Relaxed crystal structures

Ho2O3 (C2/m), relaxed in r2SCAN:
{"group": "C2/m", "cell": {"a": 13.87, "b": 3.46, "c": 8.547, "beta": 100.22}, "sites": [["Ho", "4i", 0.1351, 0, 0.4876], ["Ho", "4i", 0.1909, 0, 0.1372], ["Ho", "4i", 0.4672, 0, 0.1867], ["O", "2a", 0, 0, 0], ["O", "4i", 0.0292, 0, 0.6566], ["O", "4i", 0.2939, 0, 0.3764], ["O", "4i", 0.3253, 0, 0.0304], ["O", "4i", 0.3723, 0, 0.7178]]}

HoP5 (P21/m), relaxed in r2SCAN:
{"group": "P2_1/m", "cell": {"a": 4.948, "b": 9.377, "c": 5.339, "beta": 102.34}, "sites": [["Ho", "2e", 0.0024, 0.25, 0.3474], ["P", "2e", 0.2784, 0.25, 0.893], ["P", "4f", 0.2869, 0.5286, 0.4037], ["P", "4f", 0.3846, 0.5923, 0.0447]]}

Ho4Zr3O12 (P-1), relaxed in r2SCAN:
{"group": "P-1", "cell": {"a": 6.296, "b": 6.344, "c": 6.517, "alpha": 99.87, "beta": 98.58, "gamma": 99.57}, "sites": [["Ho", "2i", 0.3041, 0.135, 0.6103], ["Ho", "2i", 0.3875, 0.6994, 0.8655], ["Zr", "1a", 0, 0, 0], ["Zr", "2i", 0.1514, 0.6033, 0.3291], ["O", "2i", 0.0261, 0.6781, 0.8853], ["O", "2i", 0.0796, 0.9151, 0.3066], ["O", "2i", 0.1722, 0.4296, 0.5743], ["O", "2i", 0.3148, 0.0672, 0.9401], ["O", "2i", 0.413, 0.812, 0.5662], ["O", "2i", 0.4147, 0.5826, 0.1792]]}

Ho2VO4(PO4) (I-4m2), relaxed in r2SCAN:
{"group": "I-4m2", "cell": {"a": 6.993, "c": 6.124}, "sites": [["Ho", "2a", 0, 0, 0], ["Ho", "2c", 0, 0.5, 0.25], ["V", "2b", 0, 0, 0.5], ["P", "2d", 0, 0.5, 0.75], ["O", "8i", 0.1853, 0, 0.6797], ["O", "8i", 0.3269, 0, 0.0931]]}

HoAgTe2 (P-421m), relaxed in r2SCAN:
{"group": "P-42_1m", "cell": {"a": 7.134, "c": 4.629}, "sites": [["Ag", "2a", 0, 0, 0], ["Ho", "2c", 0, 0.5, 0.203], ["Te", "4e", 0.2019, 0.7019, 0.7154]]}

Ho2HgO4 (C2/m), relaxed in r2SCAN:
{"group": "C2/m", "cell": {"a": 13.507, "b": 3.579, "c": 10.022, "beta": 122.67}, "sites": [["Ho", "4i", 0.119, 0, 0.4624], ["Ho", "4i", 0.3407, 0, 0.1992], ["Hg", "4i", 0.3868, 0, 0.8387], ["O", "4i", 0.0824, 0, 0.6528], ["O", "4i", 0.2671, 0, 0.3874], ["O", "4i", 0.2982, 0, 0.946], ["O", "4i", 0.4651, 0, 0.7183]]}

Ho2HgO4 (C2/m), relaxed in r2SCAN:
{"group": "C2/m", "cell": {"a": 6.332, "b": 3.653, "c": 9.409, "beta": 92.39}, "sites": [["Ho", "4i", 0.3432, 0, 0.1539], ["Hg", "2c", 0, 0, 0.5], ["O", "4i", 0.328, 0, 0.9116], ["O", "4i", 0.0193, 0, 0.2917]]}
